Relaxed structures from a DFT study of these cases:
- B on Si's site in CoSi (P213)
- interstitial B in CoSi (P213)
- off-center B on Co's site in CoSi (P213)

They can include metastable forms and reference structures, such as a clean host or a free molecule. Learned potentials proposed many of the starting structures, and made any amorphous part.

A periodic cell (BCo108Si108), relaxed in r2SCAN:
217
Lattice="13.1487 0 0 0 13.1487 0 0 0 13.1487" pbc="T T T"
Co 5.024 0.642 0.636
Co 9.336 0.648 0.601
Si 10.248 2.92 0.645
Co 0.642 5.039 0.634
Co 5.026 5.028 0.637
Co 9.398 5.034 0.635
Co 0.63 9.416 0.648
Co 5.018 9.408 0.641
Co 9.398 9.402 0.638
Co 0.625 0.645 0.678
Si 1.513 2.911 0.675
Si 5.888 2.884 0.682
Si 1.507 7.268 0.683
Si 5.89 7.264 0.684
Si 10.268 7.259 0.682
Si 1.52 11.629 0.671
Si 5.88 11.64 0.684
Si 10.238 11.632 0.678
Si 11.403 0.769 1.325
Si 2.911 0.685 1.518
Si 7.237 0.689 1.507
Co 8.127 2.83 1.547
Co 12.497 2.854 1.523
Si 2.892 5.091 1.493
Si 7.259 5.072 1.503
Si 11.641 5.073 1.498
Co 12.507 7.216 1.548
Si 7.252 9.448 1.505
Si 11.631 9.438 1.505
Si 2.877 9.453 1.51
Co 8.11 11.591 1.549
Co 3.749 2.841 1.557
Co 3.748 7.224 1.552
Co 8.125 7.215 1.551
Co 3.732 11.605 1.562
Co 12.504 11.636 1.567
B 12.924 0.224 2.416
Co 5.943 3.747 2.828
Co 10.328 3.72 2.829
Co 1.59 3.813 2.839
Co 1.555 8.125 2.833
Co 5.934 8.128 2.832
Co 10.31 8.114 2.83
Co 1.513 12.524 2.837
Co 5.932 12.505 2.833
Co 10.295 12.48 2.844
Si 5.086 1.511 2.877
Si 9.445 1.505 2.884
Si 0.684 5.912 2.88
Si 5.075 5.896 2.877
Si 9.45 5.881 2.872
Si 0.673 10.237 2.876
Si 5.064 10.271 2.878
Si 9.429 10.254 2.876
Si 0.867 1.746 2.961
Co 11.721 1.428 3.619
Co 7.219 1.547 3.745
Si 3.73 3.72 3.705
Si 8.085 3.694 3.694
Si 12.457 3.703 3.697
Co 7.217 5.931 3.743
Co 11.595 5.929 3.738
Si 3.7 8.085 3.7
Si 8.076 8.073 3.698
Si 12.463 8.063 3.703
Co 2.816 10.332 3.746
Co 7.208 10.312 3.747
Si 3.711 12.463 3.709
Si 8.076 12.456 3.699
Co 2.894 1.56 3.768
Co 2.838 5.946 3.751
Co 11.572 10.254 3.751
Si 12.379 12.282 3.937
Co 5.035 0.639 5.03
Co 9.428 0.637 5.012
Co 0.668 0.652 5.045
Si 10.301 2.848 5.039
Co 0.644 5.021 5.022
Co 5.036 5.029 5.029
Co 9.415 5.005 5.013
Co 0.635 9.399 5.032
Co 5.019 9.406 5.022
Co 9.397 9.389 5.031
Si 1.546 2.901 5.111
Si 5.902 2.878 5.071
Si 10.269 7.247 5.07
Si 1.51 7.261 5.076
Si 5.893 7.26 5.07
Si 1.516 11.636 5.102
Si 5.89 11.639 5.072
Si 10.229 11.602 5.093
Si 2.895 0.684 5.911
Si 7.268 0.681 5.89
Si 11.644 0.692 5.895
Co 3.759 2.84 5.943
Co 8.144 2.822 5.925
Co 12.511 2.821 5.912
Si 2.888 5.078 5.896
Si 7.271 5.063 5.887
Si 11.646 5.063 5.886
Co 3.748 7.218 5.937
Co 8.129 7.209 5.936
Co 12.512 7.206 5.939
Si 2.878 9.449 5.894
Si 7.254 9.445 5.893
Si 11.636 9.418 5.912
Co 3.746 11.595 5.942
Co 8.114 11.592 5.942
Co 12.501 11.559 6.004
Co 5.94 3.744 7.211
Co 10.327 3.734 7.197
Co 1.557 3.751 7.226
Co 1.555 8.123 7.22
Co 5.935 8.125 7.216
Co 10.311 8.113 7.22
Co 1.558 12.506 7.23
Co 5.934 12.508 7.215
Co 10.319 12.504 7.213
Si 0.693 1.508 7.264
Si 5.075 1.506 7.264
Si 9.455 1.502 7.255
Si 0.688 5.89 7.264
Si 5.073 5.891 7.262
Si 9.453 5.878 7.254
Si 0.698 10.257 7.283
Si 5.069 10.269 7.263
Si 9.444 10.261 7.269
Co 2.836 1.555 8.132
Co 7.218 1.552 8.123
Co 11.602 1.554 8.121
Si 3.704 3.701 8.086
Si 8.086 3.696 8.069
Si 12.468 3.698 8.072
Co 2.834 5.937 8.129
Co 7.217 5.932 8.123
Co 11.597 5.931 8.123
Si 3.7 8.079 8.083
Si 8.078 8.076 8.082
Si 12.463 8.074 8.088
Co 2.836 10.317 8.134
Co 7.211 10.315 8.129
Co 11.589 10.311 8.137
Si 3.701 12.462 8.088
Si 8.076 12.461 8.081
Si 12.46 12.465 8.103
Co 0.644 0.642 9.408
Co 5.021 0.641 9.406
Co 9.402 0.637 9.397
Si 5.888 2.878 9.447
Si 10.27 2.879 9.438
Co 0.64 5.024 9.406
Co 5.023 5.024 9.406
Co 9.404 5.02 9.4
Co 0.64 9.401 9.415
Co 5.021 9.404 9.407
Co 9.403 9.401 9.41
Si 5.885 11.641 9.45
Si 1.509 2.881 9.45
Si 1.508 7.258 9.455
Si 5.89 7.259 9.45
Si 10.27 7.255 9.452
Si 1.509 11.641 9.46
Si 10.264 11.639 9.452
Si 2.877 0.686 10.276
Si 7.252 0.686 10.265
Si 11.637 0.686 10.255
Co 3.743 2.83 10.321
Co 8.12 2.837 10.304
Co 12.51 2.839 10.305
Si 2.88 5.071 10.271
Si 7.258 5.07 10.267
Si 11.642 5.072 10.265
Co 3.745 7.215 10.319
Co 8.124 7.214 10.317
Co 12.508 7.215 10.319
Si 2.878 9.45 10.275
Si 7.257 9.448 10.271
Si 11.641 9.449 10.277
Co 3.74 11.598 10.322
Co 8.12 11.594 10.315
Co 12.507 11.593 10.316
Si 0.686 1.518 11.629
Si 5.064 1.508 11.64
Si 9.428 1.513 11.61
Co 5.93 3.746 11.592
Co 1.553 3.751 11.594
Co 10.309 3.752 11.581
Si 0.687 5.897 11.639
Si 5.069 5.892 11.64
Si 9.447 5.895 11.636
Co 1.551 8.131 11.6
Co 5.934 8.128 11.595
Co 10.318 8.13 11.597
Si 0.682 10.272 11.645
Si 5.065 10.27 11.641
Si 9.446 10.271 11.641
Co 1.543 12.519 11.608
Co 5.925 12.509 11.592
Co 10.308 12.514 11.591
Co 11.589 1.577 12.446
Si 12.464 3.72 12.445
Si 8.057 12.45 12.448
Si 12.464 12.475 12.429
Co 2.817 1.555 12.524
Co 7.203 1.56 12.502
Si 3.699 3.703 12.462
Si 8.071 3.705 12.453
Co 2.832 5.943 12.504
Co 7.212 5.938 12.507
Co 11.594 5.941 12.504
Si 3.699 8.083 12.462
Si 8.078 8.08 12.46
Si 12.462 8.085 12.463
Co 2.832 10.317 12.508
Co 7.206 10.313 12.508
Co 11.594 10.333 12.523
Si 3.695 12.467 12.463

A periodic cell (BCo107Si108), relaxed in r2SCAN:
216
Lattice="13.1487 0 0 0 13.1487 0 0 0 13.1487" pbc="T T T"
Co 5.039 0.646 0.626
Co 9.369 0.641 0.621
Co 0.626 5.01 0.646
Co 5.02 5.024 0.639
Co 9.412 5.018 0.64
Co 0.632 9.424 0.648
Co 5.018 9.408 0.64
Co 9.411 9.409 0.639
Si 1.515 11.644 0.622
Si 1.549 2.911 0.672
Si 5.893 2.885 0.681
Si 10.266 2.873 0.667
Si 1.506 7.266 0.682
Si 5.89 7.262 0.685
Si 10.278 7.26 0.685
Si 5.885 11.639 0.68
Si 10.254 11.644 0.678
B 0.385 0.412 1.479
Si 2.936 0.693 1.509
Si 7.25 0.688 1.508
Si 11.479 0.678 1.469
Co 12.621 2.6 1.528
Co 3.741 2.834 1.546
Si 2.876 5.075 1.509
Si 7.262 5.072 1.506
Si 11.648 5.059 1.5
Co 12.516 7.214 1.549
Si 7.26 9.45 1.504
Si 2.873 9.459 1.501
Si 11.648 9.462 1.507
Co 3.725 11.615 1.537
Co 12.576 11.748 1.522
Co 8.128 2.834 1.552
Co 3.742 7.217 1.55
Co 8.133 7.215 1.551
Co 8.119 11.595 1.554
Co 1.547 3.74 2.845
Co 5.935 3.746 2.828
Co 10.343 3.728 2.802
Co 1.552 8.134 2.826
Co 5.933 8.129 2.828
Co 10.325 8.128 2.829
Co 5.929 12.506 2.825
Co 10.291 12.501 2.846
Co 1.521 12.584 2.775
Si 5.079 1.512 2.877
Si 9.43 1.509 2.891
Si 0.685 5.889 2.878
Si 5.07 5.894 2.876
Si 9.454 5.884 2.873
Si 0.67 10.276 2.867
Si 5.061 10.275 2.869
Si 9.447 10.269 2.876
Si 0.708 1.618 3.116
Co 7.211 1.554 3.745
Si 3.706 3.703 3.701
Si 8.079 3.702 3.697
Si 12.456 3.7 3.695
Co 2.829 5.935 3.742
Co 7.216 5.936 3.742
Co 11.599 5.927 3.734
Si 3.694 8.084 3.694
Si 8.081 8.079 3.695
Si 12.465 8.078 3.695
Co 7.208 10.314 3.743
Co 11.61 10.33 3.72
Co 2.807 10.351 3.732
Si 3.711 12.463 3.702
Si 8.066 12.459 3.703
Si 12.427 12.482 3.745
Co 2.862 1.544 3.765
Co 11.572 1.557 3.775
Co 5.029 0.639 5.027
Co 9.396 0.633 5.028
Co 0.643 5.021 5.024
Co 5.023 5.026 5.021
Co 9.408 5.02 5.017
Co 0.635 9.408 5.016
Co 5.014 9.407 5.013
Co 9.407 9.403 5.019
Co 0.642 0.618 5.082
Si 1.543 2.896 5.12
Si 5.893 2.881 5.071
Si 10.267 2.881 5.076
Si 1.506 7.262 5.068
Si 5.89 7.262 5.066
Si 10.274 7.256 5.065
Si 1.502 11.631 5.089
Si 5.888 11.638 5.069
Si 10.261 11.63 5.076
Si 2.894 0.681 5.911
Si 7.257 0.686 5.894
Si 11.628 0.687 5.913
Co 3.752 2.838 5.944
Co 8.126 2.833 5.934
Co 12.518 2.829 5.941
Si 2.881 5.077 5.896
Si 7.261 5.071 5.889
Si 11.644 5.068 5.889
Co 3.744 7.218 5.931
Co 8.129 7.213 5.933
Co 12.509 7.213 5.931
Si 7.258 9.447 5.886
Si 11.638 9.447 5.883
Si 2.874 9.451 5.883
Co 3.744 11.593 5.936
Co 8.12 11.592 5.938
Co 12.5 11.59 5.94
Co 5.936 3.748 7.214
Co 10.317 3.746 7.214
Co 1.555 3.751 7.233
Co 1.551 8.127 7.212
Co 5.935 8.127 7.211
Co 10.317 8.125 7.211
Co 1.555 12.505 7.223
Co 5.933 12.507 7.213
Co 10.312 12.503 7.219
Si 0.687 1.511 7.28
Si 5.072 1.508 7.264
Si 9.445 1.506 7.261
Si 0.685 5.893 7.264
Si 5.069 5.893 7.261
Si 9.451 5.89 7.261
Si 0.683 10.266 7.261
Si 5.068 10.268 7.257
Si 9.448 10.266 7.261
Co 2.837 1.553 8.134
Co 7.213 1.553 8.127
Co 11.592 1.555 8.124
Si 3.701 3.701 8.087
Si 8.08 3.701 8.08
Si 12.462 3.702 8.082
Co 2.832 5.937 8.129
Co 7.214 5.936 8.127
Co 11.597 5.935 8.127
Si 3.698 8.08 8.079
Si 8.081 8.079 8.081
Si 12.461 8.079 8.079
Co 2.831 10.314 8.124
Co 7.211 10.313 8.126
Co 11.595 10.315 8.124
Si 3.701 12.458 8.084
Si 8.075 12.458 8.081
Si 12.46 12.457 8.081
Co 0.64 0.628 9.4
Co 5.023 0.637 9.404
Co 9.399 0.635 9.401
Si 5.889 2.88 9.449
Si 10.268 2.877 9.448
Co 0.641 5.021 9.41
Co 5.021 5.023 9.408
Co 9.407 5.022 9.408
Co 0.638 9.399 9.404
Co 5.022 9.403 9.403
Co 9.408 9.404 9.408
Si 1.508 11.634 9.445
Si 5.887 11.638 9.449
Si 1.505 2.868 9.46
Si 1.505 7.257 9.452
Si 5.89 7.26 9.451
Si 10.274 7.259 9.453
Si 10.27 11.637 9.453
Si 11.632 0.68 10.248
Si 2.878 0.684 10.274
Si 7.256 0.683 10.268
Co 3.743 2.825 10.327
Co 8.122 2.834 10.313
Co 12.506 2.826 10.306
Si 2.874 5.067 10.275
Si 7.26 5.072 10.271
Si 11.644 5.066 10.272
Co 3.744 7.211 10.319
Co 8.13 7.213 10.321
Co 12.509 7.212 10.323
Si 2.876 9.445 10.266
Si 7.261 9.447 10.271
Si 11.643 9.453 10.274
Co 3.738 11.595 10.322
Co 8.123 11.592 10.317
Co 12.516 11.594 10.316
Si 0.655 1.466 11.647
Si 5.076 1.506 11.633
Si 9.434 1.504 11.623
Co 1.549 3.732 11.601
Co 5.937 3.746 11.594
Co 10.324 3.737 11.595
Si 0.683 5.884 11.645
Si 5.071 5.891 11.643
Si 9.456 5.888 11.644
Co 1.55 8.123 11.598
Co 5.938 8.125 11.597
Co 10.327 8.128 11.601
Si 0.679 10.261 11.634
Si 5.07 10.268 11.638
Si 9.46 10.275 11.642
Co 1.542 12.519 11.604
Co 5.93 12.507 11.592
Co 10.319 12.515 11.591
Si 12.506 12.534 12.441
Co 2.797 1.544 12.531
Co 11.591 1.546 12.482
Co 7.211 1.556 12.506
Si 3.707 3.701 12.454
Si 8.08 3.702 12.458
Si 12.478 3.669 12.46
Co 2.826 5.933 12.511
Co 7.216 5.936 12.512
Co 11.602 5.923 12.515
Si 3.7 8.076 12.461
Si 8.085 8.081 12.464
Si 12.465 8.083 12.466
Co 2.837 10.304 12.492
Co 7.214 10.315 12.509
Co 11.611 10.353 12.53
Si 3.69 12.471 12.461
Si 8.07 12.456 12.453

A periodic cell (BCo108Si107), relaxed in r2SCAN:
216
Lattice="13.1487 0 0 0 13.1487 0 0 0 13.1487" pbc="T T T"
Co 0.645 0.645 0.645
Co 5.017 0.647 0.646
Co 9.406 0.638 0.639
Co 0.646 5.017 0.647
Co 5.02 5.019 0.637
Co 9.404 5.019 0.638
Co 0.639 9.406 0.638
Co 5.021 9.406 0.637
Co 9.404 9.403 0.638
Si 1.523 2.886 0.71
Si 5.88 2.878 0.699
Si 10.274 2.878 0.689
Si 1.509 7.259 0.688
Si 5.888 7.258 0.687
Si 10.272 7.259 0.687
Si 1.511 11.65 0.69
Si 5.888 11.648 0.687
Si 10.273 11.644 0.687
Si 2.886 0.71 1.523
Si 7.259 0.688 1.509
Si 11.65 0.69 1.511
Si 2.896 5.069 1.534
Si 7.255 5.064 1.508
Si 11.647 5.068 1.509
Si 2.878 9.455 1.507
Si 7.259 9.45 1.506
Si 11.644 9.451 1.507
Co 8.129 2.828 1.554
Co 12.523 2.834 1.564
Co 3.747 2.865 1.624
Co 3.748 7.216 1.55
Co 8.127 7.209 1.553
Co 12.515 7.209 1.556
Co 3.746 11.602 1.557
Co 8.128 11.596 1.554
Co 12.514 11.598 1.556
Co 10.322 3.745 2.831
Co 5.928 3.75 2.831
Co 1.554 8.129 2.828
Co 5.932 8.124 2.826
Co 10.319 8.127 2.829
Co 1.564 12.523 2.834
Co 5.935 12.519 2.83
Co 10.323 12.512 2.83
Si 0.71 1.523 2.886
Si 5.069 1.534 2.896
Si 9.455 1.507 2.878
Co 1.624 3.747 2.865
Si 0.699 5.88 2.878
Si 5.04 5.861 2.876
Si 9.449 5.886 2.877
Si 0.689 10.274 2.878
Si 5.068 10.272 2.877
Si 9.452 10.271 2.877
Co 2.865 1.624 3.747
Co 7.216 1.55 3.748
Co 11.602 1.557 3.746
B 3.654 3.654 3.654
Si 8.072 3.695 3.695
Si 12.476 3.698 3.698
Co 7.198 5.929 3.743
Co 11.596 5.935 3.744
Si 3.695 8.072 3.695
Si 8.074 8.075 3.696
Si 12.464 8.078 3.697
Co 2.831 10.322 3.745
Co 7.211 10.319 3.744
Co 11.597 10.321 3.745
Si 3.698 12.476 3.698
Si 8.08 12.463 3.698
Si 12.469 12.467 3.698
Co 2.831 5.928 3.75
Co 0.647 0.646 5.017
Co 5.019 0.637 5.02
Co 9.406 0.637 5.021
Si 5.861 2.876 5.04
Co 0.637 5.02 5.019
Co 4.95 4.95 4.95
Co 9.4 5.018 5.018
Co 0.638 9.404 5.019
Co 5.018 9.4 5.018
Co 9.401 9.4 5.019
Si 1.534 2.896 5.069
Si 10.272 2.877 5.068
Si 5.87 7.239 5.057
Si 1.508 7.255 5.064
Si 10.268 7.256 5.067
Si 1.509 11.647 5.068
Si 5.888 11.641 5.067
Si 10.272 11.642 5.068
Si 2.878 0.699 5.88
Si 7.258 0.687 5.888
Si 11.648 0.687 5.888
Co 3.75 2.831 5.928
Co 8.124 2.826 5.932
Co 12.519 2.83 5.935
Si 2.876 5.04 5.861
Si 7.239 5.057 5.87
Si 11.641 5.067 5.888
Co 3.743 7.198 5.929
Co 8.117 7.202 5.93
Co 12.51 7.211 5.936
Si 2.877 9.449 5.886
Si 7.255 9.446 5.885
Si 11.642 9.45 5.888
Co 3.744 11.596 5.935
Co 8.127 11.592 5.936
Co 12.513 11.595 5.936
Co 1.55 3.748 7.216
Co 5.929 3.743 7.198
Co 10.319 3.744 7.211
Si 5.057 5.87 7.239
Co 1.553 8.127 7.209
Co 5.93 8.117 7.202
Co 10.316 8.125 7.21
Co 1.556 12.515 7.209
Co 5.936 12.51 7.211
Co 10.32 12.511 7.211
Si 0.688 1.509 7.259
Si 5.064 1.508 7.255
Si 9.45 1.506 7.259
Si 0.687 5.888 7.258
Si 9.446 5.885 7.255
Si 0.687 10.272 7.259
Si 5.067 10.268 7.256
Si 9.45 10.269 7.258
Co 2.828 1.554 8.129
Co 7.209 1.553 8.127
Co 11.596 1.554 8.128
Si 3.695 3.695 8.072
Si 8.075 3.696 8.074
Si 12.463 3.698 8.08
Co 2.826 5.932 8.124
Co 7.202 5.93 8.117
Co 11.592 5.936 8.127
Si 3.696 8.074 8.075
Si 8.075 8.075 8.075
Si 12.462 8.079 8.079
Co 2.829 10.319 8.127
Co 7.21 10.316 8.125
Co 11.595 10.319 8.127
Si 3.697 12.464 8.078
Si 8.079 12.462 8.079
Si 12.465 12.464 8.08
Co 0.638 0.639 9.406
Co 5.019 0.638 9.404
Co 9.403 0.638 9.404
Si 5.886 2.877 9.449
Co 0.637 5.021 9.406
Co 5.018 5.018 9.4
Co 9.4 5.019 9.401
Si 5.885 7.255 9.446
Co 0.638 9.404 9.403
Co 5.019 9.401 9.4
Co 9.401 9.401 9.401
Si 1.507 2.878 9.455
Si 10.271 2.877 9.452
Si 1.506 7.259 9.45
Si 10.269 7.258 9.45
Si 1.507 11.644 9.451
Si 5.888 11.642 9.45
Si 10.272 11.643 9.451
Si 2.878 0.689 10.274
Si 7.259 0.687 10.272
Si 11.644 0.687 10.273
Co 3.745 2.831 10.322
Co 8.127 2.829 10.319
Co 12.512 2.83 10.323
Si 2.877 5.068 10.272
Si 7.256 5.067 10.268
Si 11.642 5.068 10.272
Co 3.744 7.211 10.319
Co 8.125 7.21 10.316
Co 12.511 7.211 10.32
Si 2.877 9.452 10.271
Si 7.258 9.45 10.269
Si 11.643 9.451 10.272
Co 3.745 11.597 10.321
Co 8.127 11.595 10.319
Co 12.512 11.596 10.321
Si 0.69 1.511 11.65
Si 5.068 1.509 11.647
Si 9.451 1.507 11.644
Co 1.557 3.746 11.602
Co 5.935 3.744 11.596
Co 10.321 3.745 11.597
Si 0.687 5.888 11.648
Si 5.067 5.888 11.641
Si 9.45 5.888 11.642
Co 1.554 8.128 11.596
Co 5.936 8.127 11.592
Co 10.319 8.127 11.595
Si 0.687 10.273 11.644
Si 5.068 10.272 11.642
Si 9.451 10.272 11.643
Co 1.556 12.514 11.598
Co 5.936 12.513 11.595
Co 10.321 12.512 11.596
Co 2.834 1.564 12.523
Co 7.209 1.556 12.515
Co 11.598 1.556 12.514
Si 3.698 3.698 12.476
Si 8.078 3.697 12.464
Si 12.467 3.698 12.469
Co 2.83 5.935 12.519
Co 7.211 5.936 12.51
Co 11.595 5.936 12.513
Si 3.698 8.08 12.463
Si 8.079 8.079 12.462
Si 12.464 8.08 12.465
Co 2.83 10.323 12.512
Co 7.211 10.32 12.511
Co 11.596 10.321 12.512
Si 3.698 12.469 12.467
Si 8.08 12.465 12.464
Si 12.467 12.467 12.467
